Relaxed surfaces of Zr2BN (P4/mmm)

Miller indices refer to the conventional cell with roughly a = 3.3 Å, c = 4.7 Å. A slab's termination, or an adsorbate's site, needn't be the most stable one. Unless it was free, the lattice is the bulk crystal's, which may come from another functional.

A (110) slab (4 B, 4 N and 8 Zr atoms), relaxed in RPBE:
16
Lattice="4.7587 0 0 0 4.7659 0 0 0 22.1381" pbc="T T F"
B 2.379 0 7.418
Zr 0 0 7.526
N 0 2.383 7.573
Zr 2.379 2.383 7.646
N 2.379 2.383 9.843
B 0 0 9.873
Zr 2.379 0 9.889
Zr 0 2.383 9.888
Zr 0 0 12.249
B 2.379 0 12.265
N 0 2.383 12.295
Zr 2.379 2.383 12.25
Zr 0 2.383 14.492
Zr 2.379 0 14.612
N 2.379 2.383 14.565
B 0 0 14.72

A (110) slab with H added as an adsorbate (8 B, 1 H, 8 N and 16 Zr atoms), relaxed in RPBE with the first 16 atoms held:
33
Lattice="4.7587 4.7659 0 -4.7587 4.7659 0 0 0 22.1381" pbc="T T F"
B -2.379 4.766 6.168
B 2.379 4.766 6.168
Zr 0 0 6.276
N 0 2.383 6.323
Zr 0 4.766 6.276
N 0 7.149 6.323
Zr -2.379 2.383 6.396
Zr 2.379 2.383 6.396
B 0 0 8.623
N -2.379 2.383 8.593
Zr 0 2.383 8.638
N 2.379 2.383 8.593
Zr -2.379 4.766 8.639
B 0 4.766 8.623
Zr 2.379 4.766 8.639
Zr 0 7.149 8.638
Zr 0 0.003 10.995
N 0.006 2.385 11.048
B -2.374 4.771 11.019
Zr -0.005 4.756 11.007
B 2.375 4.77 11.023
Zr -2.377 7.149 11.001
N 0.006 7.148 11.048
Zr 2.38 7.147 11.002
Zr 0.01 2.376 13.243
Zr 0.018 7.181 13.237
Zr -2.384 4.783 13.345
Zr 2.415 4.767 13.346
N 2.375 7.142 13.29
N -2.363 7.159 13.3
B -4.734 4.785 13.504
B 0.018 4.773 13.572
H -0.569 4.181 14.537

A (110) slab with H added as an adsorbate (8 B, 1 H, 8 N and 16 Zr atoms), relaxed in RPBE with the first 16 atoms held:
33
Lattice="4.7587 4.7659 0 -4.7587 4.7659 0 0 0 22.1381" pbc="T T F"
B -2.379 4.766 6.168
B 2.379 4.766 6.168
Zr 0 0 6.276
N 0 2.383 6.323
Zr 0 4.766 6.276
N 0 7.149 6.323
Zr -2.379 2.383 6.396
Zr 2.379 2.383 6.396
B 0 0 8.623
N -2.379 2.383 8.593
Zr 0 2.383 8.638
N 2.379 2.383 8.593
Zr -2.379 4.766 8.639
B 0 4.766 8.623
Zr 2.379 4.766 8.639
Zr 0 7.149 8.638
Zr 0 0.012 11.013
Zr -2.38 2.384 11
N 0 2.378 11.043
Zr 2.38 2.384 11
B -2.38 4.761 11.021
Zr 0 4.763 10.993
B 2.38 4.761 11.021
N 0 7.152 11.048
Zr 0 2.386 13.236
Zr 0 7.118 13.233
Zr -2.354 4.761 13.344
Zr 2.354 4.761 13.344
N -2.37 7.134 13.299
N 2.37 7.134 13.299
B 0 4.742 13.497
B 0 9.521 13.557
H 0 0.642 14.643

A (110) slab with H added as an adsorbate (8 B, 1 H, 8 N and 16 Zr atoms), relaxed in RPBE with the first 16 atoms held:
33
Lattice="4.7587 4.7659 0 -4.7587 4.7659 0 0 0 22.1381" pbc="T T F"
B -2.379 4.766 6.168
B 2.379 4.766 6.168
Zr 0 0 6.276
N 0 2.383 6.323
Zr 0 4.766 6.276
N 0 7.149 6.323
Zr -2.379 2.383 6.396
Zr 2.379 2.383 6.396
B 0 0 8.623
N -2.379 2.383 8.593
Zr 0 2.383 8.638
N 2.379 2.383 8.593
Zr -2.379 4.766 8.639
B 0 4.766 8.623
Zr 2.379 4.766 8.639
Zr 0 7.149 8.638
Zr 0 0 11.021
Zr -2.379 2.383 10.997
N 0 2.384 11.046
Zr 2.379 2.383 10.997
B -2.381 4.766 11.024
Zr 0 4.766 10.991
B 2.381 4.766 11.024
N 0 7.148 11.046
Zr 0 2.41 13.227
Zr 0 7.122 13.227
N -2.379 2.383 13.311
N 2.379 2.383 13.311
Zr -2.357 4.766 13.342
Zr 2.357 4.766 13.342
B 0 0 13.491
B 0 4.766 13.484
H 0 0 14.746
